Relaxed crystal structures

Y2PaRh2 (C2/c), relaxed in r2SCAN:
{"group": "C2/c", "cell": {"a": 11.092, "b": 6.133, "c": 7.153, "beta": 99.85}, "sites": [["Y", "8f", 0.1545, 0.1066, 0.1484], ["Pa", "4e", 0, 0.5818, 0.25], ["Rh", "8f", 0.1519, 0.388, 0.525]]}

Y2RhSi2 (C2/m), relaxed in r2SCAN:
{"group": "C2/m", "cell": {"a": 10.563, "b": 4.21, "c": 10.072, "beta": 118.69}, "sites": [["Y", "4i", 0.1847, 0, 0.1094], ["Y", "4i", -0.0012, 0, 0.3251], ["Rh", "4i", 0.2734, 0, 0.6253], ["Si", "4i", 0.3583, 0, 0.4347], ["Si", "4i", 0.4886, 0, 0.1206]]}

Y2ScSi2 (P4/mbm), relaxed in r2SCAN:
{"group": "P4/mbm", "cell": {"a": 7.25, "c": 4.244}, "sites": [["Y", "4h", 0.176, 0.676, 0.5], ["Sc", "2a", 0, 0, 0], ["Si", "4g", 0.3797, 0.8797, 0]]}

Y2BeSi2 (C2/m), relaxed in r2SCAN:
{"group": "C2/m", "cell": {"a": 10.586, "b": 4.058, "c": 9.93, "beta": 116.88}, "sites": [["Y", "4i", 0.1891, 0, 0.1071], ["Y", "4i", 0.0017, 0, 0.3322], ["Be", "4i", 0.2914, 0, 0.6542], ["Si", "4i", 0.3291, 0, 0.4298], ["Si", "4i", 0.4833, 0, 0.1134]]}

Y2BeSi2 (Amm2), relaxed in r2SCAN:
{"group": "Amm2", "cell": {"a": 3.864, "b": 4.147, "c": 24.038}, "sites": [["Y", "2b", 0.5, 0, 0.4708], ["Y", "2a", 0, 0, 0.6039], ["Y", "2b", 0.5, 0, 0.7439], ["Y", "2a", 0, 0, 0.8752], ["Be", "2b", 0.5, 0, 0.1529], ["Be", "2a", 0, 0, 0.2903], ["Si", "2a", 0, 0, 0.0007], ["Si", "2b", 0.5, 0, 0.0613], ["Si", "2a", 0, 0, 0.1979], ["Si", "2b", 0.5, 0, 0.3404]]}

Y2BeSi2 (Cmcm), relaxed in r2SCAN:
{"group": "Cmcm", "cell": {"a": 4.134, "b": 24.074, "c": 3.869}, "sites": [["Y", "4c", 0, 0.4293, 0.25], ["Y", "4c", 0, 0.703, 0.25], ["Be", "4c", 0, 0.1187, 0.25], ["Si", "4c", 0, 0.0278, 0.25], ["Si", "4c", 0, 0.8332, 0.25]]}

Y2NiSi2 (C2/m), relaxed in r2SCAN:
{"group": "C2/m", "cell": {"a": 10.286, "b": 4.167, "c": 10.048, "beta": 118.62}, "sites": [["Y", "4i", 0.1895, 0, 0.1043], ["Y", "4i", 0.0061, 0, 0.3288], ["Ni", "4i", 0.2727, 0, 0.6428], ["Si", "4i", 0.3486, 0, 0.4381], ["Si", "4i", 0.4951, 0, 0.1218]]}

Y2BeSi2 (P4/mbm), relaxed in r2SCAN:
{"group": "P4/mbm", "cell": {"a": 6.687, "c": 4.34}, "sites": [["Y", "4h", 0.1764, 0.6764, 0.5], ["Be", "2a", 0, 0, 0], ["Si", "4g", 0.3745, 0.8745, 0]]}

Y2BeSi2 (Pmm2), relaxed in r2SCAN:
{"group": "Pmm2", "cell": {"a": 3.87, "b": 4.139, "c": 24.056}, "sites": [["Y", "1d", 0.5, 0.5, 0.97], ["Y", "1b", 0, 0.5, 0.1037], ["Y", "1d", 0.5, 0.5, 0.2434], ["Y", "1b", 0, 0.5, 0.3814], ["Y", "1d", 0.5, 0.5, 0.5215], ["Y", "1b", 0, 0.5, 0.6532], ["Y", "1c", 0.5, 0, 0.7483], ["Y", "1a", 0, 0, 0.8744], ["Be", "1c", 0.5, 0, 0.1521], ["Be", "1a", 0, 0, 0.2897], ["Be", "1c", 0.5, 0, 0.4289], ["Be", "1a", 0, 0, 0.5674], ["Si", "1a", 0, 0, -0.0001], ["Si", "1c", 0.5, 0, 0.0606], ["Si", "1a", 0, 0, 0.1972], ["Si", "1c", 0.5, 0, 0.336], ["Si", "1a", 0, 0, 0.475], ["Si", "1c", 0.5, 0, 0.6175], ["Si", "1b", 0, 0.5, 0.7796], ["Si", "1d", 0.5, 0.5, 0.8449]]}

Y2Si2B (Amm2), relaxed in r2SCAN:
{"group": "Amm2", "cell": {"a": 3.668, "b": 4.193, "c": 23.046}, "sites": [["Y", "2b", 0.5, 0, 0.4688], ["Y", "2a", 0, 0, 0.6059], ["Y", "2b", 0.5, 0, 0.7393], ["Y", "2a", 0, 0, 0.8703], ["B", "2b", 0.5, 0, 0.1525], ["B", "2a", 0, 0, 0.2848], ["Si", "2a", 0, 0, -0.0006], ["Si", "2b", 0.5, 0, 0.0634], ["Si", "2a", 0, 0, 0.1958], ["Si", "2b", 0.5, 0, 0.3324]]}

YSiB (P-6m2), relaxed in r2SCAN:
{"group": "P-6m2", "cell": {"a": 3.554, "c": 4.134}, "sites": [["Y", "1a", 0, 0, 0], ["B", "1d", "1/3", "2/3", 0.5], ["Si", "1f", "2/3", "1/3", 0.5]]}
